Relaxed structures: amorphous SiO2/HfO2 with an oxide layer of 75% Pm and 25% Ga

Each slab has the added oxide between SiO2 below and HfO2 above. Learned potentials melted, quenched and relaxed it. DFT then relaxed only its middle, for up to 12 steps.

A slab (Ga2Hf24O108Pm6Si24), relaxed in r2SCAN:
164
Lattice="10.5 0 0 0 10.5 0 0 0 29" pbc="T T F"
O 5.676 0.878 5.067
O 5.989 3.707 5.199
O 4.788 8.552 5.283
O 7.83 5.786 5.475
O 5.156 6.067 5.83
Si 5.959 2.256 5.949
O -0.001 6.681 5.922
Si 5.198 10.013 5.886
Si 6.423 5.077 5.975
O 2.629 6.923 5.962
Si 4.192 7.309 6.189
O 2.158 2.069 6.344
O 1.403 4.589 6.339
Si 8.938 6.659 6.329
O 8.448 8.192 6.323
O 8.978 0.225 6.557
O 7.445 2.252 6.573
O 3.774 10.405 6.555
Si 1.363 6.176 6.662
O 10.113 2.678 6.865
O 6.44 9.789 6.907
O 4.737 2.256 7.049
Si 1.163 3.161 7.025
Si 3.377 1.341 7.139
Si 8.029 9.513 7.115
Si 8.837 1.728 7.17
O 6.666 4.734 7.569
O 8.926 6.031 7.84
O 4.245 7.67 7.787
O 1.363 6.406 8.29
O 6.693 7.176 8.41
Si 7.486 5.762 8.523
O 2.813 1.052 8.637
O 1.645 3.34 8.581
O 8.263 9.516 8.726
O 8.643 1.626 8.777
Si 5.213 7.354 9.027
Si 2.471 2.365 9.553
O 4.74 5.887 9.633
Si 8.552 0.304 9.71
O 3.759 3.288 9.938
Si 1.224 6.373 9.892
O 7.763 5.28 10.039
O 5.099 8.467 10.172
O 1.628 7.873 10.302
O 10.288 5.892 10.45
Si 3.845 4.833 10.46
O 9.893 0.293 10.621
O 7.223 0.418 10.599
O 2.309 5.347 10.595
O 1.584 2.004 10.852
Si 8.857 5.718 11.195
Si 0.627 0.801 11.577
O 5.72 2.28 11.742
O 1.667 10.078 11.679
O 8.331 7.145 11.803
Si 1.822 8.486 11.794
Si 4.875 8.7 11.764
Si 6.398 0.823 11.903
O 4.471 4.666 11.961
O 5.205 10.239 12.105
O 3.4 8.242 12.232
O 8.937 4.633 12.389
O 5.879 7.734 12.594
O 0.789 7.758 12.743
Si 5.099 3.343 12.774
O 0.304 1.494 12.96
Si 7.432 7.575 13.076
O 7.41 0.879 13.15
Pm 1.644 3.373 13.245
O 3.869 2.837 13.687
O 6.174 4.017 13.761
O 7.994 8.896 13.823
Ga 7.939 4.578 13.942
O 2.159 5.524 14.063
O 7.352 6.397 14.187
Ga 1.065 7.019 14.378
Si 7.676 10.417 14.429
Pm 4.389 5.76 14.499
O 0.878 3.041 15.257
O 10.171 6.272 15.268
O 8.842 0.402 15.439
O 3.018 0.451 15.441
O 1.602 8.446 15.372
O 6.377 10.328 15.381
O 8.613 4.048 15.497
O 4.439 7.573 15.61
Hf 3.25 9.101 16.053
Pm 0.547 1.012 16.218
Pm 4.497 2.038 16.162
O 4.147 4.381 16.304
Hf 0.116 4.593 16.329
O 6.874 2.174 16.386
Pm 8.024 7.138 16.395
O 6.603 5.453 17.101
Hf 7.4 0.231 17.19
O 8.951 8.978 17.276
Hf 7.668 3.663 17.415
O 9.161 5.483 17.521
O 6.448 8.837 17.512
O 9.799 3.026 17.617
O 1.668 4.82 17.585
O 2.371 1.877 17.687
O 2.526 9.408 17.885
O 5.416 0.668 17.976
Hf 4.827 5.167 17.981
O 9.816 0.539 18.328
O 5.758 3.453 18.474
O 7.685 1.764 18.832
O 4.584 7.052 18.757
Hf 2.148 3.521 19.057
O 0.141 7.377 19.136
Hf 9.522 9.16 19.121
Hf 2.494 0.486 19.293
O 7.815 7.206 19.333
Hf 6.064 8.329 19.297
Hf 9.333 5.875 19.43
Hf 9.586 2.326 19.509
Pm 2.407 7.634 19.484
Hf 5.719 1.753 19.562
O 8.169 4.145 19.713
O 3.713 4.646 19.665
O 1.017 1.924 19.812
O 3.783 2.01 19.799
O 0.445 4.433 19.914
O 4.154 9.546 19.948
O 0.933 9.659 19.946
O 7.631 9.736 19.877
O 2.425 0.634 21.512
O 5.925 0.638 21.513
O 9.417 0.639 21.514
O 2.426 5.884 21.511
O 5.923 5.887 21.511
O 9.417 5.888 21.512
O 2.429 3.358 21.704
O 5.93 3.361 21.709
O 9.429 3.363 21.709
O 2.43 8.609 21.705
O 5.93 8.611 21.709
O 9.428 8.613 21.709
Hf 0.679 4.475 21.996
Hf 4.179 4.476 21.996
Hf 7.678 4.478 21.999
Hf 0.68 9.725 21.996
Hf 4.181 9.725 21.997
Hf 7.678 9.728 22
Hf 2.429 1.889 23.096
Hf 5.929 1.89 23.099
Hf 9.428 1.892 23.098
Hf 2.43 7.138 23.094
Hf 5.93 7.138 23.098
Hf 9.428 7.141 23.097
O 0.676 0.596 23.466
O 4.18 0.596 23.468
O 7.674 0.599 23.473
O 0.682 3.037 23.522
O 4.177 3.037 23.523
O 7.68 3.04 23.524
O 0.676 5.846 23.464
O 4.179 5.845 23.467
O 7.674 5.848 23.471
O 0.682 8.286 23.522
O 4.179 8.287 23.523
O 7.681 8.29 23.525

A slab (Ga2Hf24O108Pm6Si24), relaxed in r2SCAN:
164
Lattice="10.5 0 0 0 10.5 0 0 0 29" pbc="T T F"
O 1.223 1.496 5.217
O 0.797 4.043 5.21
O 8.543 4.627 5.186
O 10.306 6.548 5.208
O 5.775 4.204 5.447
O 3.434 2.932 5.501
O 0.224 9.252 5.546
Si 10.056 5 5.69
Si 1.808 2.898 5.826
Si 1.114 0.074 5.998
Si 7.151 4.893 6.01
O 6.842 6.506 6.042
O 2.092 7.518 6.038
Si 0.482 7.724 6.09
O 2.669 10.062 6.052
O 4.549 8.046 6.348
Si 4.738 3.371 6.404
Si 3.081 8.616 6.686
Si 5.918 7.465 6.979
O 5.706 2.26 7.174
O 10.038 4.964 7.322
O 0.391 0.531 7.367
O 1.788 3.089 7.463
O 7.397 4.171 7.457
O 6.677 8.809 7.461
O 8.363 1.619 7.552
O 4.088 4.281 7.6
O 0.072 7.45 7.666
Si 7.131 2.637 7.941
Si 9.507 0.617 8.174
Si 2.647 4.184 8.336
O 1.87 5.605 8.325
Si 0.286 5.98 8.346
O 5.611 6.534 8.271
O 2.691 8.867 8.251
O 8.942 9.605 8.279
Si 7.537 9.067 8.806
O 9.864 1.187 9.63
O 7.034 2.845 9.55
O 6.937 10.368 9.585
Si 3.382 9.122 9.709
O 4.378 10.414 9.729
O 2.714 3.521 9.787
Si 5.748 7.024 9.779
O 7.176 7.842 9.826
O 10.314 5.753 9.886
O 4.345 7.83 10.154
Si 5.731 0.024 10.632
O 5.883 5.672 10.592
O 2.327 9.441 10.899
Si 7.017 2.584 11.133
Si 9.639 0.96 11.211
O 5.866 1.464 11.335
Si 2.594 3.602 11.383
Si 0.337 5.669 11.454
O 9.028 10.055 11.618
O 8.5 2.154 11.682
O 1.103 4.194 11.808
O 3.773 4.595 11.847
O 1.393 6.796 11.77
Ga 2.339 0.506 11.937
O 0.59 1.231 11.912
Si 5.318 5.021 11.938
O 5.712 9.46 11.863
O 2.899 2.229 12.138
O 6.393 3.762 12.145
O 9.498 5.623 12.396
Pm 3.051 7.693 12.92
O 5.203 6.216 12.995
O 3.623 10.237 13.145
Si 5.243 9.944 13.406
Pm 8.545 9.633 13.711
Si 8.827 6.04 13.829
O 7.944 7.422 13.839
O 6.56 0.331 13.855
Pm 0.48 2.652 14.052
O 10.198 0.587 14.273
O 0.987 8.568 14.306
O 7.636 5.083 14.379
O 5.189 8.62 14.366
O 2.712 6.375 14.681
Hf 6.11 6.541 14.784
Pm 6.721 2.726 14.858
O 8.986 2.91 14.982
O 9.976 6.016 14.973
O 2.154 1.144 15.427
O 4.905 1.237 15.468
O 5.444 4.738 15.526
Hf 1.217 6.955 15.623
Hf 0.686 10.098 15.609
O 1.025 3.584 16.056
O 9.333 9.342 16.08
Si 3.536 1.524 16.211
O 5.894 7.268 16.535
Pm 9.288 4.335 16.711
O 1.731 8.624 16.719
Pm 5.563 9.46 16.903
O 3.686 2.916 17.079
O 6.986 3.171 17.097
O 7.341 0.597 17.444
Ga 2.19 4.19 17.383
O 0.908 5.85 17.438
Hf 5.65 4.761 17.504
O 3.622 0.526 17.559
O 7.519 5.659 17.633
O 0.446 0.243 17.744
O 3.604 5.435 17.713
Hf 8.839 9.778 17.985
O 4.075 8.566 18.346
O 7.121 8.724 18.43
Hf 2.302 9.573 18.375
O 9.246 2.849 18.592
O 9.504 8.023 18.725
Hf 7.217 2.004 18.843
O 1.879 3 18.867
O 5.456 3.291 19.089
Hf 7.585 6.927 19.139
Hf 0.297 1.761 19.203
Hf 3.921 1.981 19.185
Hf 3.679 6.819 19.229
Hf 0.401 6.652 19.271
O 5.619 6.105 19.495
O 1.883 8.09 19.529
O 5.529 0.78 19.57
O 9.057 0.495 19.65
O 2.146 0.589 19.748
O 2.107 5.611 19.792
O 9.157 5.695 19.753
O 0.331 1.738 21.33
O 3.838 1.735 21.325
O 7.343 1.735 21.325
O 0.341 6.991 21.339
O 3.847 6.99 21.33
O 7.342 6.988 21.334
O 0.339 4.465 21.528
O 3.842 4.462 21.516
O 7.341 4.46 21.525
O 0.337 9.71 21.531
O 3.838 9.71 21.524
O 7.341 9.707 21.526
Hf 2.088 0.327 21.813
Hf 5.59 0.324 21.808
Hf 9.088 0.327 21.814
Hf 2.092 5.58 21.814
Hf 5.592 5.579 21.813
Hf 9.089 5.58 21.82
Hf 0.338 2.992 22.915
Hf 3.84 2.992 22.907
Hf 7.338 2.987 22.911
Hf 0.339 8.243 22.924
Hf 3.84 8.241 22.917
Hf 7.339 8.24 22.921
O 2.087 1.7 23.281
O 5.59 1.696 23.277
O 9.085 1.697 23.288
O 2.093 4.14 23.337
O 5.587 4.138 23.337
O 9.087 4.139 23.345
O 2.098 6.949 23.289
O 5.591 6.946 23.29
O 9.088 6.948 23.296
O 2.089 9.392 23.345
O 5.589 9.389 23.34
O 9.087 9.391 23.349

A slab (Ga2Hf24O108Pm6Si24), relaxed in r2SCAN:
164
Lattice="10.5 0 0 0 10.5 0 0 0 29" pbc="T T F"
O 4.267 8.167 5.148
O 5.078 5.465 5.202
O 4.216 2.88 5.277
O 3.462 0.288 5.391
O 9.48 2.924 5.588
O 6.843 3.628 5.641
O 1.594 2.156 5.67
Si 5.203 6.975 5.827
O 1.657 8.867 5.787
Si 3.172 1.799 5.947
Si 5.261 3.991 5.902
O 6.788 7.422 5.93
Si 3.259 9.254 5.898
O 10.28 0.239 6.024
O 8.656 5.58 6.111
Si 0.085 1.847 6.22
Si 8.335 3.964 6.215
O 9.494 8.159 6.16
Si 0.212 9.227 6.511
Si 8.275 7.118 6.591
O 4.516 6.729 7.267
O 4.916 3.97 7.514
O 3.715 9.208 7.469
O 3.427 1.845 7.559
O 0.013 2.103 7.821
O 8.313 3.641 7.796
O 0.502 9.185 8.129
O 8.092 7.309 8.212
Si 3.869 7.798 8.267
Si 4.4 2.756 8.487
Si 9.313 2.744 8.689
O 2.362 7.375 8.695
O 5.733 1.923 8.882
O 8.387 1.466 9.061
Si 1.075 8.185 9.268
O 10.478 6.983 9.483
Si 8.884 7.193 9.613
O 4.699 7.94 9.6
O 3.535 3.184 9.779
Si 7.015 1.722 9.872
O 9.647 3.616 10.032
O 8.242 5.863 10.412
O 8.811 8.633 10.401
O 1.865 1.2 10.6
O 7.159 3.188 10.613
O 1.326 9.102 10.579
O 7.057 0.41 10.867
Si 8.405 4.232 10.915
Si 2.767 2.465 11.018
O 6.599 8.278 11.122
Si 4.964 8.211 11.158
Si 7.718 9.479 11.311
Si 1.139 10.482 11.467
O 4.504 9.665 11.591
O 1.868 3.588 11.764
O 10.185 0.31 12.024
O 3.952 1.99 12.076
O 4.697 6.958 12.115
O 8.414 4.415 12.497
Pm 7.532 6.754 12.67
O 2.144 10.399 12.784
O 8.016 9.289 12.882
Ga 4.013 0.136 12.993
O 1.68 5.851 13.084
Si 1.66 4.207 13.242
Ga 4.68 2.971 13.511
O 9.576 6.615 13.489
O 1.029 8.412 13.667
O 5.774 4.334 13.851
Si 0.591 6.861 13.88
O 0.409 3.675 14.094
O 3.023 3.795 14.125
Pm 4.3 6.07 14.113
Pm 9.256 0.244 14.19
O 4.997 1.274 14.219
Si 1.891 9.612 14.437
O 6.354 7.047 14.539
O 3.565 9.613 14.536
Pm 8.549 4.099 14.845
O 1.007 0.438 14.902
O 7.439 1.613 14.872
Si 6.116 0.908 15.446
O 0.885 6.462 15.407
O 6.178 9.793 15.725
Pm 1.272 2.443 15.966
O 9.579 2.497 16.038
O 1.905 8.86 16.007
O 8.906 9.233 15.973
O 8.449 6.103 16.136
O 3.245 6.404 16.128
Hf 7.316 7.849 16.07
Si 1.802 7.298 16.511
O 5.328 1.445 16.795
Pm 4.127 9.549 17.008
O 5.686 7.485 17.378
O 2.817 1.038 17.629
O 0.489 7.304 17.599
O 0.156 0.822 17.721
O 2.774 4.093 17.739
O 0.114 4.239 17.729
O 5.305 4.303 17.784
O 8.064 0.802 17.881
O 8.074 4.153 17.854
Hf 9.327 9.706 17.941
O 2.863 7.733 17.963
O 8.24 7.845 18.026
Hf 9.358 2.507 18.15
Hf 4.141 2.588 18.131
Hf 9.361 5.899 18.051
Hf 4.129 5.955 18.061
O 5.629 9.621 18.986
Hf 1.571 0.694 19.306
Hf 6.719 4.285 19.339
Hf 6.671 7.834 19.332
O 0.292 9.405 19.329
Hf 6.775 0.717 19.422
Hf 1.434 4.259 19.363
Hf 1.474 7.763 19.437
O 5.602 2.4 19.48
O 0.369 2.488 19.564
O 5.564 6.114 19.55
O 2.89 5.897 19.744
O 8.083 5.947 19.736
O 0.297 5.97 19.659
O 2.91 2.474 19.814
O 8.099 2.518 19.843
O 2.759 9.556 19.84
O 8.092 9.566 19.827
O 6.947 0.748 21.473
O 1.698 0.751 21.473
O 1.698 4.249 21.474
O 6.945 4.25 21.474
O 6.948 7.746 21.472
O 1.697 7.75 21.472
O 9.477 0.747 21.672
O 4.225 0.751 21.674
O 9.475 4.245 21.674
O 4.225 4.253 21.673
O 9.476 7.748 21.67
O 4.226 7.751 21.671
Hf 3.115 2.501 21.957
Hf 8.364 2.496 21.959
Hf 3.114 6.002 21.958
Hf 8.365 5.997 21.957
Hf 3.115 9.499 21.957
Hf 8.366 9.498 21.957
Hf 0.453 0.746 23.06
Hf 5.7 0.749 23.06
Hf 0.451 4.245 23.06
Hf 5.7 4.25 23.061
Hf 0.45 7.746 23.059
Hf 5.703 7.749 23.059
O 1.749 2.498 23.43
O 6.995 2.498 23.429
O 1.749 6 23.431
O 6.999 6.001 23.432
O 1.749 9.498 23.43
O 6.998 9.501 23.429
O 4.555 2.502 23.486
O 9.807 2.495 23.485
O 4.558 6.003 23.484
O 9.808 5.997 23.482
O 4.557 9.499 23.484
O 9.807 9.496 23.484

A slab (Ga2Hf24O108Pm6Si24), relaxed in r2SCAN:
164
Lattice="10.5 0 0 0 10.5 0 0 0 29" pbc="T T F"
O 6.141 0.869 5.209
O 4.824 8.987 5.33
O 6.362 3.542 5.436
O 5.346 5.989 5.387
O 8.602 1.873 5.496
O 3.577 0.885 5.83
Si 7.016 2.098 5.836
Si 4.957 0.007 5.937
O 0.947 1.643 5.97
O 10.083 3.88 5.959
O 9.335 6.486 6.02
Si 5.143 7.518 5.997
O 1.465 5.712 6.064
Si 9.977 2.309 6.305
Si 5.979 4.816 6.366
Si 10.425 5.354 6.515
O 6.708 7.78 6.477
Si 2.174 0.802 6.65
O 1.809 9.721 6.622
Si 7.979 6.825 6.895
O 3.753 7.246 6.86
O 7.331 5.355 7.085
Si 2.366 6.455 7.214
O 6.782 2.084 7.449
O 5.356 10.391 7.535
O 5.014 4.557 7.646
O 1.222 7.476 7.759
O 9.706 1.882 7.851
Si 1.21 9.049 7.969
O 10.347 5.186 8.131
O 2.41 1.189 8.246
O 8.545 7.534 8.215
O 10.334 9.829 8.245
Si 6.513 0.741 8.306
O 2.702 5.34 8.341
O 7.905 10.429 8.324
Si 9.359 0.531 8.685
Si 4.13 4.897 8.962
O 2.168 9.327 9.253
O 4.623 6.333 9.623
Si 2.501 0.374 9.655
Si 10.337 5.073 9.681
O 6.121 0.996 9.827
Si 8.407 7.371 9.813
O 9.303 0.973 10.23
O 3.979 3.849 10.188
O 5.338 8.943 10.156
O 9.286 6.063 10.297
O 6.971 6.93 10.287
O 1.353 1.037 10.525
Si 5.446 7.379 10.543
O 3.782 0.457 10.566
O 8.985 8.643 10.591
O 0.418 4.065 10.667
Si 5.305 10.463 10.812
Si 10.488 0.957 11.313
Si 4.234 3.824 11.858
O 5.859 3.943 11.983
O 5.168 7.245 12.126
Si 9.56 8.701 12.131
O 10.437 10.095 12.23
O 5.786 0.062 12.304
O 0.075 7.46 12.253
O 10.444 2.042 12.451
O 3.578 5.217 12.502
O 3.624 2.679 12.79
Pm 9.766 4.151 12.793
O 7.892 2.676 13.239
Si 4.189 6.527 13.238
O 8.392 8.797 13.224
Si 6.801 3.885 13.338
O 7.773 5.222 13.311
O 2.948 7.56 13.535
Ga 1.137 7.344 13.713
Pm 7.103 0.442 14.076
O 0.383 5.725 14.259
Pm 0.583 0.944 14.374
Pm 7.217 7.205 14.495
O 0.504 3.241 14.645
O 5.876 3.78 14.631
O 5.011 6.469 14.602
O 1.006 8.901 14.682
O 6.059 9.057 14.83
Pm 3.945 2.898 15.087
Pm 3.973 9.225 15.209
Si 0.781 4.621 15.416
O 9.238 0.168 15.466
O 2.502 0.822 15.509
O 5.416 1.033 15.55
O 2.317 4.917 15.802
O 9.161 7.372 15.812
Ga 10.06 8.934 15.793
O 10.439 4.679 16.821
O 0.423 9.848 17.234
O 7.432 4.918 17.341
O 3.96 7.421 17.28
O 3.968 10.061 17.348
O 0.448 1.94 17.369
O 3.866 2.147 17.422
O 7.522 2.095 17.41
O 4.155 4.829 17.446
O 7.241 7.39 17.406
O 7.415 10.111 17.362
O 0.647 7.134 17.487
Hf 9.134 0.742 17.645
Hf 2.231 0.8 17.623
Hf 5.752 0.83 17.575
Hf 2.42 6.053 17.585
Hf 9.105 6.163 17.565
Hf 5.756 6 17.836
Hf 0.386 3.362 18.867
Hf 7.516 3.473 18.884
O 2.071 4.548 18.868
Hf 0.506 8.592 18.922
Hf 3.958 8.712 18.936
Hf 7.406 8.75 18.898
Hf 3.982 3.441 18.951
O 9.284 4.586 19.063
O 2.172 9.818 19.08
O 5.678 9.839 19.137
O 9.236 9.801 19.09
O 9.225 2.03 19.349
O 5.677 2.074 19.296
O 5.792 4.587 19.288
O 9.183 7.293 19.273
O 2.197 2.053 19.352
O 2.327 7.27 19.376
O 5.631 7.298 19.397
O 0.46 3.184 21.03
O 3.953 3.187 21.029
O 7.461 3.184 21.027
O 0.458 8.433 21.025
O 3.953 8.436 21.025
O 7.461 8.434 21.023
O 0.463 0.657 21.22
O 3.961 0.661 21.219
O 7.463 0.659 21.221
O 0.464 5.906 21.221
O 3.961 5.91 21.22
O 7.463 5.908 21.215
Hf 2.211 1.778 21.513
Hf 5.713 1.776 21.511
Hf 9.213 1.775 21.513
Hf 2.211 7.027 21.512
Hf 5.713 7.026 21.506
Hf 9.214 7.025 21.508
Hf 0.463 4.44 22.614
Hf 3.961 4.443 22.612
Hf 7.463 4.442 22.608
Hf 0.461 9.689 22.61
Hf 3.961 9.692 22.61
Hf 7.462 9.688 22.608
O 2.213 0.342 23.039
O 5.712 0.34 23.038
O 9.213 0.339 23.04
O 9.212 3.148 22.983
O 2.211 3.151 22.985
O 5.711 3.151 22.979
O 2.214 5.593 23.041
O 5.715 5.591 23.035
O 9.211 5.591 23.037
O 2.209 8.4 22.981
O 5.712 8.4 22.974
O 9.211 8.397 22.978

A slab (Ga2Hf24O108Pm6Si24), relaxed in r2SCAN:
164
Lattice="10.5 0 0 0 10.5 0 0 0 29" pbc="T T F"
O 1.266 4.502 5.105
O 0.423 7.21 5.214
O 9.204 5.132 5.282
O 2.024 1.841 5.431
O 6.231 4.824 5.47
O 7.524 7.031 5.539
O 1.295 9.807 5.498
O 6.347 9.361 5.62
Si 0.225 5.643 5.67
O 9.134 9.117 5.653
O 3.734 3.728 5.814
Si 2.143 3.384 5.934
Si 7.704 5.474 5.876
Si 0.193 8.676 5.938
O 3.873 10.435 6.022
Si 7.675 8.526 6.1
Si 2.305 0.413 6.164
Si 4.957 4.532 6.498
Si 5.14 9.681 6.695
O 4.251 5.845 7.137
O 0.579 5.734 7.263
O 7.866 5.01 7.425
O 4.654 8.32 7.434
O 1.551 3.405 7.476
O 0.396 8.59 7.53
O 2.048 0.667 7.748
O 5.615 3.677 7.715
O 7.579 8.41 7.726
O 5.914 10.472 7.897
O 7.849 2.363 8.164
Si 7.139 3.821 8.244
Si 4.088 7.032 8.224
Si 1.022 4.642 8.388
O 2.556 7.418 8.575
Si 7.001 9.549 8.72
Si 1.189 8.236 8.878
O 8.285 0.003 8.973
Si 2.275 0.388 9.366
O 10.213 4.684 9.386
Si 8.102 1.491 9.499
O 2.208 4.896 9.507
O 4.829 6.607 9.576
O 0.12 7.354 9.665
O 1.411 9.576 9.72
O 7.149 4.246 9.786
O 1.708 1.688 10.142
O 6.485 8.91 10.065
O 3.673 0.021 10.226
Si 10.081 6.027 10.35
O 6.772 1.621 10.488
O 9.377 1.783 10.455
O 8.539 6.274 10.742
Si 2.049 5.031 11.132
Si 7.492 5.068 11.118
Si 4.82 6.519 11.177
O 0.688 5.815 11.544
Si 1.752 2.035 11.73
O 6.07 5.619 11.653
O 3.383 5.807 11.689
O 9.197 9.845 11.711
Si 9.479 0.885 11.833
Si 3.861 0.01 11.87
O 1.896 3.617 11.874
Si 6.579 1.629 12.087
O 4.899 7.824 12.083
Pm 7.163 8.878 12.134
O 8.207 4.201 12.226
O 5.493 0.31 12.315
O 3.179 1.466 12.32
O 0.457 1.325 12.456
O 8.138 1.496 12.713
O 3.053 9.522 12.861
O 6.024 2.793 13.019
O 7.989 7.236 13.434
Pm 3.347 7.368 13.838
Hf 8.151 3.491 14.074
O 10.1 3.722 14.315
O 8.416 9.991 14.435
Pm 4.39 2.161 14.539
O 2.149 2.631 14.524
Ga 9.136 8.331 14.461
O 1.779 5.394 14.566
O 0.441 8.366 14.672
Si 1.151 3.882 14.84
Ga 6.971 6.666 14.95
O 5.34 7.548 14.994
Pm 1.723 10.337 15.006
O 7.199 4.841 15.201
O 4.118 0.136 15.447
O 7.516 2.222 15.571
O 2.835 8.353 15.835
O 8.311 7.496 15.941
O 10.49 0.978 15.992
O 4.729 3.63 16.133
Hf 8.414 0.425 16.192
Pm 0.794 6.724 16.299
O 0.981 3.906 16.483
Hf 4.829 9.065 16.505
O 6.757 9.691 16.715
Hf 6.529 3.471 17.168
O 2.271 1.668 17.74
Hf 0.29 2.29 17.68
Pm 3.154 3.897 17.723
O 9.274 9.621 17.673
O 6.033 1.731 17.832
O 2.404 6.105 17.778
O 6.024 7.258 17.762
O 8.894 1.684 17.897
O 9.6 6.696 17.885
Hf 7.939 8.057 17.935
O 7.653 4.633 18.445
O 4.334 9.834 18.355
O 5.145 4.326 18.573
O 1.833 9.022 18.811
O 0.094 3.878 18.903
Hf 2.515 0.335 19.253
Hf 5.848 0.452 19.313
Hf 5.947 5.955 19.305
Hf 9.026 0.291 19.408
Hf 9.411 5.383 19.352
Hf 2.311 7.229 19.37
O 7.385 9.514 19.374
O 0.522 1.09 19.578
O 7.744 6.82 19.835
O 4.103 1.418 19.934
O 4.207 6.861 19.92
O 7.552 1.493 20.002
O 0.541 6.659 19.983
O 2.351 0.246 21.531
O 5.857 0.243 21.536
O 9.348 0.246 21.534
O 2.356 5.5 21.531
O 5.86 5.492 21.534
O 9.356 5.496 21.531
O 2.357 2.771 21.733
O 5.857 2.768 21.739
O 9.354 2.771 21.735
O 2.354 8.023 21.717
O 5.853 8.017 21.724
O 9.351 8.02 21.721
Hf 0.603 1.657 22.02
Hf 4.104 1.657 22.027
Hf 7.605 1.654 22.028
Hf 0.603 6.906 22.009
Hf 4.102 6.904 22.015
Hf 7.603 6.901 22.015
Hf 2.357 4.242 23.117
Hf 5.858 4.239 23.121
Hf 9.358 4.242 23.119
Hf 2.353 9.487 23.11
Hf 5.854 9.484 23.115
Hf 9.352 9.485 23.113
O 0.599 0.276 23.485
O 4.099 0.275 23.489
O 7.602 0.273 23.494
O 0.608 3.091 23.548
O 0.605 5.531 23.482
O 4.104 5.53 23.487
O 7.608 5.529 23.489
O 0.604 8.335 23.537
O 4.101 8.335 23.541
O 7.603 8.333 23.541
O 4.106 3.09 23.553
O 7.608 3.088 23.556

A slab (Ga2Hf24O108Pm6Si24), relaxed in r2SCAN:
164
Lattice="10.5 0 0 0 10.5 0 0 0 29" pbc="T T F"
O 4.432 2.27 5.107
O 1.666 3.479 5.224
O 6.175 0.134 5.392
O 7.003 2.709 5.524
O 9.395 3.806 5.451
Si 5.783 1.675 5.834
Si 3.135 2.977 5.84
O 8.606 9.774 5.776
O 6.801 7.912 6.049
O 7.207 5.324 6.067
O 0.163 8.031 6.098
Si 0.353 3.848 6.175
Si 7.929 3.869 6.177
Si 7.053 9.508 6.218
O 0.58 0.2 6.332
O 3.737 4.37 6.405
Si 10.016 9.482 6.515
O 2.503 6.864 6.551
O 2.725 1.775 6.845
O 0.433 5.36 6.792
Si 6.63 6.561 6.954
Si 0.928 6.899 7.005
Si 3.577 5.791 7.151
O 5.041 6.431 7.242
Si 1.262 1.297 7.335
O 0.365 2.667 7.322
O 5.627 1.62 7.468
O 8.175 3.65 7.764
O 6.676 9.743 7.791
O 9.646 9.429 8.083
O 7.392 6.573 8.398
Si 6.426 0.661 8.526
O 2.892 5.455 8.582
O 0.65 7.372 8.56
O 1.536 0.612 8.764
O 7.923 1.244 8.789
Si 8.247 2.787 9.138
Si 10.223 8.485 9.258
O 5.117 4.785 9.523
Si 8.183 6.378 9.847
O 5.65 0.53 9.934
Si 3.749 5.624 9.918
O 9.609 2.817 10.02
O 7.121 3.393 10.149
O 8.992 7.789 10.089
Si 1.705 0.031 10.246
O 9.287 5.281 10.335
O 4.105 7.066 10.427
O 0.632 9.259 10.36
O 3.285 10.218 10.352
Si 6.167 4.559 10.705
O 2.974 4.621 10.92
O 6.957 6.024 10.89
Si 4.447 0.638 11.071
Si 9.649 3.914 11.229
O 3.955 2.154 11.38
O 1.362 1.012 11.468
Pm 5.583 8.246 11.623
Si 3.771 3.668 11.93
O 0.529 3.971 12.023
O 5.329 4.226 12.063
O 8.567 3.57 12.401
O 4.9 10.346 12.371
O 7.675 8.345 12.695
Pm 10.371 8.116 12.913
Si 1.338 0.377 12.992
O 1.175 6.303 12.966
O 1.898 9.351 13.039
O 10.228 0.121 13.219
O 2.816 3.917 13.242
Si 1.298 4.744 13.257
O 4.737 7.767 13.507
Si 8.298 3.06 13.93
O 7.137 1.976 14.027
O 2.162 1.236 14.075
Hf 7.376 8.379 14.601
Pm 3.773 9.798 14.622
O 9.548 2.437 14.821
O 0.839 4.39 14.777
O 8.064 4.439 14.811
Ga 9.794 0.605 14.918
O 9.304 7.725 14.868
Ga 4.539 6.713 14.977
O 4.577 4.842 15.1
O 4.734 1.465 15.336
O 5.937 9.643 15.303
Pm 3.134 2.966 15.448
O 6.45 6.735 15.359
O 8.327 10.169 15.39
Hf 6.626 1.015 15.733
O 0.633 10.18 15.866
O 3.593 7.83 16.035
Hf 9.723 4.487 16.148
Hf 6.343 4.848 16.163
O 1.43 2.167 16.826
O 6.792 2.911 16.763
Si 1.545 0.538 16.905
O 3.087 0.127 17.066
O 0.097 5.969 17.101
Pm 9.679 8.222 17.084
O 8.007 5.448 17.242
O 4.99 5.541 17.618
O 7.63 0.68 17.71
O 9.515 3.235 17.656
O 7.593 8.063 18.163
O 0.647 0.391 18.259
Pm 4.028 7.921 18.29
O 1.06 7.987 18.331
O 4.238 2.823 18.409
Hf 7.661 2.551 18.613
O 5.413 9.695 18.668
Hf 0.662 2.459 18.84
O 1.542 4.196 18.762
Hf 0.871 6.013 19.016
Hf 4.119 0.755 19.062
Hf 7.574 6.198 19.061
Hf 7.415 9.889 19.211
O 6.612 4.203 19.287
Hf 4.605 4.544 19.254
O 9.37 9.42 19.368
O 2.866 9.581 19.483
Hf 0.884 9.471 19.647
O 6.161 1.437 19.701
O 9.371 1.956 19.74
O 2.717 6.517 19.674
O 9.487 6.539 19.678
O 2.355 1.662 19.764
O 5.805 6.799 19.753
O 0.743 0.245 21.323
O 4.244 0.249 21.323
O 7.75 0.244 21.324
O 0.742 5.495 21.324
O 4.241 5.497 21.322
O 7.75 5.496 21.324
O 0.742 2.773 21.519
O 4.239 2.776 21.516
O 7.74 2.773 21.521
O 0.739 8.023 21.523
O 4.239 8.024 21.52
O 7.736 8.022 21.522
Hf 2.49 1.661 21.807
Hf 5.989 1.663 21.808
Hf 9.491 1.66 21.807
Hf 2.488 6.912 21.809
Hf 5.987 6.912 21.81
Hf 9.488 6.91 21.81
Hf 0.742 4.246 22.908
Hf 4.239 4.247 22.907
Hf 7.743 4.247 22.908
Hf 0.74 9.497 22.909
Hf 4.239 9.498 22.908
Hf 7.74 9.496 22.909
O 2.489 0.292 23.279
O 5.991 0.292 23.278
O 9.492 0.29 23.281
O 2.492 3.101 23.333
O 5.988 3.102 23.332
O 9.491 3.1 23.331
O 2.49 5.543 23.281
O 5.991 5.541 23.279
O 9.492 5.541 23.283
O 2.49 8.352 23.334
O 5.985 8.351 23.336
O 9.487 8.35 23.333
